Relaxed structures from a DFT study of Ti(CH3NCH2)(N(CH3)2)2Cp adsorbed on Al-terminated γ-TiAl(110)

They can include metastable forms and reference structures, such as a clean host or a free molecule. Learned potentials proposed many of the starting structures, and made any amorphous part.

A slab (Al64C11H22N3Ti49, net moment 0.6 μB), relaxed in rev-vdW-DF2 with the first 64 atoms held:
149
Lattice="13.8647 0 0 -4.3372 13.1689 0 0 0 27.5" pbc="T T F"
Al 5.795 0.823 6
Al 12.727 0.823 6
Al 3.519 2.469 6
Al 10.452 2.469 6
Al 1.244 4.115 6
Al 8.177 4.115 6
Al -1.031 5.761 6
Al 5.901 5.761 6
Al 3.626 7.407 6
Al 10.559 7.407 6
Al 1.351 9.054 6
Al 8.283 9.054 6
Al -0.924 10.7 6
Al 6.008 10.7 6
Al -3.2 12.346 6
Al 3.733 12.346 6
Ti 3.466 0 7.404
Ti 10.399 0 7.404
Ti 1.191 1.646 7.404
Ti 8.123 1.646 7.404
Ti -1.084 3.292 7.404
Ti 5.848 3.292 7.404
Ti 3.573 4.938 7.404
Ti 10.505 4.938 7.404
Ti 1.298 6.584 7.404
Ti 8.23 6.584 7.404
Ti -0.978 8.23 7.404
Ti 5.955 8.23 7.404
Ti -3.253 9.877 7.404
Ti 3.679 9.877 7.404
Ti 1.404 11.523 7.404
Ti 8.337 11.523 7.404
Al 5.795 0.823 8.808
Al 12.727 0.823 8.808
Al 3.519 2.469 8.808
Al 10.452 2.469 8.808
Al 1.244 4.115 8.808
Al 8.177 4.115 8.808
Al -1.031 5.761 8.808
Al 5.901 5.761 8.808
Al 3.626 7.407 8.808
Al 10.559 7.407 8.808
Al 1.351 9.054 8.808
Al 8.283 9.054 8.808
Al -0.924 10.7 8.808
Al 6.008 10.7 8.808
Al -3.2 12.346 8.808
Al 3.733 12.346 8.808
Ti 3.466 0 10.212
Ti 10.399 0 10.212
Ti 1.191 1.646 10.212
Ti 8.123 1.646 10.212
Ti -1.084 3.292 10.212
Ti 5.848 3.292 10.212
Ti 3.573 4.938 10.212
Ti 10.505 4.938 10.212
Ti 1.298 6.584 10.212
Ti 8.23 6.584 10.212
Ti -0.978 8.23 10.212
Ti 5.955 8.23 10.212
Ti -3.253 9.877 10.212
Ti 3.679 9.877 10.212
Ti 1.404 11.523 10.212
Ti 8.337 11.523 10.212
Al 12.741 0.814 11.594
Al 3.563 2.46 11.638
Al 10.461 2.485 11.61
Al 1.256 4.103 11.617
Al 8.178 4.133 11.615
Al -1.041 5.736 11.619
Al 5.882 5.77 11.61
Al 3.595 7.407 11.642
Al 10.542 7.4 11.619
Al 1.332 9.03 11.65
Al 8.268 9.066 11.616
Al -0.926 10.668 11.642
Al 5.988 10.739 11.634
Al -3.188 12.323 11.625
Al 5.83 0.838 11.667
Al 3.736 12.386 11.664
Ti 1.256 1.614 12.999
Ti -1.06 3.264 12.964
Ti 3.555 4.917 13.046
Ti 10.469 4.92 12.982
Ti 8.194 6.605 12.993
Ti 5.915 8.286 13.017
Ti 10.591 9.825 13.047
Ti 8.319 11.532 13.024
Ti 10.421 0.12 13.094
Ti 5.949 3.348 13.107
Ti 1.217 6.51 13.098
Ti -1.023 8.141 13.073
Ti 3.644 9.909 13.066
Ti 1.388 11.488 13.087
Ti -0.835 13.119 13.062
Ti 8.234 1.798 13.171
Al 12.805 0.815 14.27
Al 1.234 4.046 14.345
Al 5.859 5.822 14.291
Al 3.589 7.413 14.347
Al 8.242 9.067 14.331
Al -3.191 12.312 14.338
Al 5.851 0.846 14.378
Al 3.567 2.444 14.355
Al 1.307 8.996 14.381
Al -0.952 10.626 14.382
Al 5.984 10.755 14.352
Al 3.742 12.41 14.377
Al 10.483 7.384 14.521
Al -1.253 5.467 14.621
Al 10.662 2.689 14.678
Al 8.329 4.336 14.698
H 12.865 1.524 16.533
N -1.894 5.763 16.543
H 7.999 6.733 16.475
C 10.897 6.778 16.463
H -0.817 3.289 16.55
H 10.814 0.495 16.737
N 11.027 2.617 16.701
N 8.252 4.613 16.73
H 6.491 5.822 16.663
H 9.882 6.327 16.666
H -0.239 7.103 16.682
H 6.406 3.541 16.782
H 9.294 1.382 16.878
C 12.467 2.463 16.982
C 7.548 5.883 17.006
C 10.347 1.391 17.187
H 7.831 2.56 17.172
H 11.034 7.577 17.211
C 7.384 3.552 17.299
C -0.719 6.298 17.27
H 0.026 5.501 17.41
Ti 10.402 4.562 17.46
H 12.678 2.392 18.061
H 7.501 6.107 18.083
H 10.402 1.291 18.283
H -0.994 6.717 18.251
H 7.193 3.73 18.372
H -1.097 4.818 19.445
C 11.689 4.708 19.493
C 10.731 5.756 19.494
H 10.937 6.822 19.46
H 11.439 2.499 19.608
C 10.989 3.485 19.569
C 9.604 3.757 19.598
C 9.444 5.166 19.561
H 8.505 5.705 19.617
H 8.813 3.015 19.651

A slab (Al64C11H22N3Ti49, net moment 0.4 μB), relaxed in rev-vdW-DF2 with the first 64 atoms held:
149
Lattice="13.8647 0 0 -4.3372 13.1689 0 0 0 27.5" pbc="T T F"
Al 5.795 0.823 6
Al 12.727 0.823 6
Al 3.519 2.469 6
Al 10.452 2.469 6
Al 1.244 4.115 6
Al 8.177 4.115 6
Al -1.031 5.761 6
Al 5.901 5.761 6
Al 3.626 7.407 6
Al 10.559 7.407 6
Al 1.351 9.054 6
Al 8.283 9.054 6
Al -0.924 10.7 6
Al 6.008 10.7 6
Al -3.2 12.346 6
Al 3.733 12.346 6
Ti 3.466 0 7.404
Ti 10.399 0 7.404
Ti 1.191 1.646 7.404
Ti 8.123 1.646 7.404
Ti -1.084 3.292 7.404
Ti 5.848 3.292 7.404
Ti 3.573 4.938 7.404
Ti 10.505 4.938 7.404
Ti 1.298 6.584 7.404
Ti 8.23 6.584 7.404
Ti -0.978 8.23 7.404
Ti 5.955 8.23 7.404
Ti -3.253 9.877 7.404
Ti 3.679 9.877 7.404
Ti 1.404 11.523 7.404
Ti 8.337 11.523 7.404
Al 5.795 0.823 8.808
Al 12.727 0.823 8.808
Al 3.519 2.469 8.808
Al 10.452 2.469 8.808
Al 1.244 4.115 8.808
Al 8.177 4.115 8.808
Al -1.031 5.761 8.808
Al 5.901 5.761 8.808
Al 3.626 7.407 8.808
Al 10.559 7.407 8.808
Al 1.351 9.054 8.808
Al 8.283 9.054 8.808
Al -0.924 10.7 8.808
Al 6.008 10.7 8.808
Al -3.2 12.346 8.808
Al 3.733 12.346 8.808
Ti 3.466 0 10.212
Ti 10.399 0 10.212
Ti 1.191 1.646 10.212
Ti 8.123 1.646 10.212
Ti -1.084 3.292 10.212
Ti 5.848 3.292 10.212
Ti 3.573 4.938 10.212
Ti 10.505 4.938 10.212
Ti 1.298 6.584 10.212
Ti 8.23 6.584 10.212
Ti -0.978 8.23 10.212
Ti 5.955 8.23 10.212
Ti -3.253 9.877 10.212
Ti 3.679 9.877 10.212
Ti 1.404 11.523 10.212
Ti 8.337 11.523 10.212
Al 5.804 0.806 11.629
Al 12.726 0.843 11.635
Al 3.535 2.472 11.632
Al 10.47 2.484 11.649
Al 1.25 4.128 11.605
Al 8.208 4.112 11.636
Al -1.027 5.774 11.623
Al 5.914 5.756 11.61
Al 3.619 7.397 11.62
Al 10.542 7.413 11.622
Al 1.338 9.047 11.601
Al 8.257 9.053 11.642
Al -0.935 10.709 11.624
Al 3.735 12.319 11.642
Al -3.204 12.362 11.628
Al 5.992 10.68 11.65
Ti 8.154 1.615 13.049
Ti 1.2 1.694 13.027
Ti 5.892 3.263 13.001
Ti 3.607 4.966 12.968
Ti 1.295 6.575 13.028
Ti -1.018 8.221 12.994
Ti 10.581 9.904 13.031
Ti 1.397 11.488 13.044
Ti 3.474 0.021 13.061
Ti -1.041 3.385 13.093
Ti 10.57 4.989 13.1
Ti 8.223 6.576 13.051
Ti 5.893 8.176 13.097
Ti 3.639 9.785 13.094
Ti 8.318 11.548 13.059
Ti 6.061 13.162 13.065
Al 12.729 0.863 14.341
Al 5.898 5.69 14.318
Al 10.539 7.446 14.346
Al 1.272 9.017 14.285
Al -0.95 10.7 14.335
Al -3.204 12.379 14.348
Al 5.816 0.802 14.353
Al 10.487 2.495 14.371
Al 8.202 4.095 14.353
Al 8.253 9.061 14.361
Al 5.974 10.662 14.382
Al 3.731 12.306 14.367
Al 3.592 2.49 14.499
Al 1.239 4.158 14.459
Al -0.853 5.92 14.67
Al 3.423 7.187 14.681
H 1.204 1.703 16.204
H 3.685 4.436 16.183
C 3.126 3.489 16.311
N 1.672 3.757 16.403
H -0.214 8.207 16.492
H 3.418 9.301 16.645
N -0.538 6.112 16.7
N 3.227 7.162 16.713
H -0.118 2.702 16.838
H 5.3 7.688 16.798
H -1.893 7.764 16.798
C 0.969 2.554 16.868
H 11.279 5.546 16.914
H 1.755 8.718 16.885
H 12.431 4.207 17.058
H 4.961 5.963 17.101
C -0.847 7.512 17.061
C 2.808 8.522 17.139
H 3.502 2.951 17.201
C -1.591 5.263 17.311
Ti 1.629 5.617 17.291
C 4.591 6.984 17.274
H 1.275 2.277 17.89
H -0.721 7.711 18.139
H 2.924 8.652 18.228
H -1.633 5.372 18.408
H 4.605 7.188 18.358
H 2.595 3.271 19.103
H -0.039 3.857 19.195
C 2.159 4.255 19.231
C 0.78 4.564 19.285
C 2.889 5.454 19.375
H 3.97 5.529 19.378
C 0.662 5.963 19.484
C 1.961 6.514 19.537
H -0.264 6.513 19.611
H 2.197 7.56 19.703

A slab (Al64C11H22N3Ti49), relaxed in rev-vdW-DF2 with the first 64 atoms held:
149
Lattice="13.8647 0 0 -4.3372 13.1689 0 0 0 27.5" pbc="T T F"
Al 5.795 0.823 6
Al 12.727 0.823 6
Al 3.519 2.469 6
Al 10.452 2.469 6
Al 1.244 4.115 6
Al 8.177 4.115 6
Al -1.031 5.761 6
Al 5.901 5.761 6
Al 3.626 7.407 6
Al 10.559 7.407 6
Al 1.351 9.054 6
Al 8.283 9.054 6
Al -0.924 10.7 6
Al 6.008 10.7 6
Al -3.2 12.346 6
Al 3.733 12.346 6
Ti 3.466 0 7.404
Ti 10.399 0 7.404
Ti 1.191 1.646 7.404
Ti 8.123 1.646 7.404
Ti -1.084 3.292 7.404
Ti 5.848 3.292 7.404
Ti 3.573 4.938 7.404
Ti 10.505 4.938 7.404
Ti 1.298 6.584 7.404
Ti 8.23 6.584 7.404
Ti -0.978 8.23 7.404
Ti 5.955 8.23 7.404
Ti -3.253 9.877 7.404
Ti 3.679 9.877 7.404
Ti 1.404 11.523 7.404
Ti 8.337 11.523 7.404
Al 5.795 0.823 8.808
Al 12.727 0.823 8.808
Al 3.519 2.469 8.808
Al 10.452 2.469 8.808
Al 1.244 4.115 8.808
Al 8.177 4.115 8.808
Al -1.031 5.761 8.808
Al 5.901 5.761 8.808
Al 3.626 7.407 8.808
Al 10.559 7.407 8.808
Al 1.351 9.054 8.808
Al 8.283 9.054 8.808
Al -0.924 10.7 8.808
Al 6.008 10.7 8.808
Al -3.2 12.346 8.808
Al 3.733 12.346 8.808
Ti 3.466 0 10.212
Ti 10.399 0 10.212
Ti 1.191 1.646 10.212
Ti 8.123 1.646 10.212
Ti -1.084 3.292 10.212
Ti 5.848 3.292 10.212
Ti 3.573 4.938 10.212
Ti 10.505 4.938 10.212
Ti 1.298 6.584 10.212
Ti 8.23 6.584 10.212
Ti -0.978 8.23 10.212
Ti 5.955 8.23 10.212
Ti -3.253 9.877 10.212
Ti 3.679 9.877 10.212
Ti 1.404 11.523 10.212
Ti 8.337 11.523 10.212
Al 12.736 0.812 11.608
Al 3.547 2.462 11.632
Al 10.454 2.478 11.624
Al 1.25 4.106 11.618
Al 8.183 4.126 11.626
Al -1.037 5.745 11.609
Al 5.896 5.77 11.601
Al 3.612 7.412 11.629
Al 10.548 7.392 11.638
Al 1.333 9.046 11.641
Al 8.275 9.059 11.621
Al -0.933 10.676 11.647
Al 5.994 10.729 11.633
Al -3.191 12.324 11.635
Al 5.82 0.834 11.651
Al 3.738 12.376 11.656
Ti 1.234 1.629 13.02
Ti 12.775 3.255 13
Ti 3.573 4.922 13.03
Ti 10.479 4.907 13.036
Ti 1.272 6.563 13.044
Ti 8.216 6.589 13.014
Ti 5.935 8.27 13.018
Ti 8.325 11.515 13.034
Ti 10.415 0.089 13.092
Ti 8.2 1.75 13.136
Ti 5.918 3.332 13.071
Ti -1.032 8.162 13.094
Ti 10.583 9.809 13.084
Ti 3.651 9.895 13.055
Ti 1.394 11.513 13.075
Ti -0.845 13.142 13.061
Al 12.785 0.802 14.299
Al 1.25 4.085 14.331
Al -1.051 5.671 14.306
Al 5.876 5.814 14.273
Al 3.609 7.41 14.344
Al 8.246 9.057 14.345
Al -3.191 12.318 14.35
Al 5.829 0.84 14.361
Al 3.556 2.46 14.352
Al 1.325 9.03 14.369
Al -0.947 10.653 14.385
Al 5.986 10.734 14.352
Al 3.741 12.392 14.377
Al 10.517 7.328 14.641
Al 10.544 2.607 14.688
Al 8.228 4.259 14.659
H -1.142 3.611 16.445
H 9.277 6.272 16.444
H 6.274 3.044 16.525
H 12.862 1.853 16.629
H 10.984 0.486 16.704
H 6.039 5.288 16.697
H 7.414 6.423 16.683
C 10.265 6.726 16.653
H -0.914 6.813 16.739
H 7.801 2.213 16.832
N 10.868 2.615 16.776
N 7.948 4.342 16.754
C 12.327 2.75 16.999
C 7.214 3.1 17.103
C 7.057 5.471 17.1
N 11.188 5.711 17.095
H 9.391 1.114 17.155
C 10.469 1.278 17.278
H 10.149 7.543 17.396
Ti 9.95 4.365 17.628
C -1.415 6.252 17.553
H -0.738 5.454 17.89
H 12.578 2.851 18.069
H 6.958 3.058 18.174
H 6.939 5.596 18.189
H 10.734 1.15 18.341
H -1.57 6.974 18.381
H 8.847 2.145 19.578
C 9.292 3.134 19.647
C 10.68 3.426 19.722
C 8.597 4.359 19.687
H 7.519 4.475 19.67
H 11.482 2.696 19.752
C 10.836 4.829 19.8
C 9.543 5.412 19.756
H 9.319 6.477 19.767
H 11.776 5.364 19.884

A slab (Al64C11H22N3Ti49), relaxed in rev-vdW-DF2 with the first 64 atoms held:
149
Lattice="13.8647 0 0 -4.3372 13.1689 0 0 0 27.5" pbc="T T F"
Al 5.795 0.823 6
Al 12.727 0.823 6
Al 3.519 2.469 6
Al 10.452 2.469 6
Al 1.244 4.115 6
Al 8.177 4.115 6
Al -1.031 5.761 6
Al 5.901 5.761 6
Al 3.626 7.407 6
Al 10.559 7.407 6
Al 1.351 9.054 6
Al 8.283 9.054 6
Al -0.924 10.7 6
Al 6.008 10.7 6
Al -3.2 12.346 6
Al 3.733 12.346 6
Ti 3.466 0 7.404
Ti 10.399 0 7.404
Ti 1.191 1.646 7.404
Ti 8.123 1.646 7.404
Ti -1.084 3.292 7.404
Ti 5.848 3.292 7.404
Ti 3.573 4.938 7.404
Ti 10.505 4.938 7.404
Ti 1.298 6.584 7.404
Ti 8.23 6.584 7.404
Ti -0.978 8.23 7.404
Ti 5.955 8.23 7.404
Ti -3.253 9.877 7.404
Ti 3.679 9.877 7.404
Ti 1.404 11.523 7.404
Ti 8.337 11.523 7.404
Al 5.795 0.823 8.808
Al 12.727 0.823 8.808
Al 3.519 2.469 8.808
Al 10.452 2.469 8.808
Al 1.244 4.115 8.808
Al 8.177 4.115 8.808
Al -1.031 5.761 8.808
Al 5.901 5.761 8.808
Al 3.626 7.407 8.808
Al 10.559 7.407 8.808
Al 1.351 9.054 8.808
Al 8.283 9.054 8.808
Al -0.924 10.7 8.808
Al 6.008 10.7 8.808
Al -3.2 12.346 8.808
Al 3.733 12.346 8.808
Ti 3.466 0 10.212
Ti 10.399 0 10.212
Ti 1.191 1.646 10.212
Ti 8.123 1.646 10.212
Ti -1.084 3.292 10.212
Ti 5.848 3.292 10.212
Ti 3.573 4.938 10.212
Ti 10.505 4.938 10.212
Ti 1.298 6.584 10.212
Ti 8.23 6.584 10.212
Ti -0.978 8.23 10.212
Ti 5.955 8.23 10.212
Ti -3.253 9.877 10.212
Ti 3.679 9.877 10.212
Ti 1.404 11.523 10.212
Ti 8.337 11.523 10.212
Al 5.803 0.81 11.627
Al 12.734 0.838 11.644
Al 3.528 2.468 11.611
Al 10.471 2.477 11.643
Al 1.263 4.119 11.62
Al 8.197 4.113 11.633
Al -1.028 5.773 11.631
Al 5.906 5.755 11.618
Al 3.624 7.395 11.624
Al 10.542 7.411 11.627
Al 1.343 9.054 11.6
Al 8.258 9.053 11.639
Al -0.936 10.71 11.621
Al 5.992 10.684 11.649
Al 3.737 12.326 11.64
Al -3.21 12.364 11.634
Ti 3.46 0.002 13.038
Ti 5.88 3.272 13.013
Ti 3.591 4.94 13.037
Ti 1.32 6.603 12.979
Ti 8.215 6.585 13.045
Ti -1.015 8.247 12.994
Ti 10.579 9.902 13.035
Ti 1.405 11.5 13.041
Ti 8.148 1.627 13.05
Ti 1.217 1.705 13.08
Ti -1.026 3.353 13.079
Ti 10.544 4.965 13.077
Ti 5.892 8.186 13.094
Ti 3.647 9.807 13.087
Ti 8.313 11.532 13.063
Ti 6.069 13.163 13.068
Al 3.57 2.468 14.298
Al 5.909 5.718 14.326
Al 1.279 9.024 14.287
Al -0.946 10.696 14.346
Al 5.805 0.808 14.353
Al 12.743 0.851 14.361
Al 10.483 2.484 14.367
Al 8.195 4.107 14.355
Al 10.543 7.435 14.356
Al 8.253 9.056 14.365
Al 5.975 10.667 14.384
Al 3.732 12.317 14.367
Al -3.21 12.368 14.361
Al -1.015 5.832 14.52
Al 1.362 4.171 14.563
Al 3.431 7.163 14.731
H 0.688 6.703 16.175
H -0.897 3.4 16.4
C 0.036 5.834 16.373
N 0.836 4.607 16.542
H 3.005 9.352 16.637
H 4.9 4.302 16.684
H 5.136 8.374 16.733
H 2.84 2.581 16.813
N 3.325 7.239 16.811
H 0.535 2.558 17.034
H 5.376 6.636 16.999
H 1.52 8.406 16.959
C -0.011 3.51 17.052
H -0.641 6.033 17.218
C 4.725 7.484 17.247
C 2.594 8.484 17.186
C 4.24 4.167 17.54
C 3.166 3.254 17.606
Ti 2.244 5.498 17.744
H -0.362 3.711 18.08
H 4.777 7.672 18.335
H 2.694 8.691 18.262
C 4.304 4.847 18.792
C 2.546 3.386 18.874
H -0.536 5.536 19.085
H 5.037 5.595 19.077
H 1.673 2.84 19.222
N 1.382 6.438 19.211
C 3.269 4.352 19.613
C 0.064 6.162 19.755
H -0.498 7.1 19.928
H 3.204 7.294 19.879
C 2.161 7.165 20.198
H 1.734 8.173 20.364
H 3.048 4.668 20.629
H 0.139 5.638 20.731
H 2.165 6.65 21.181
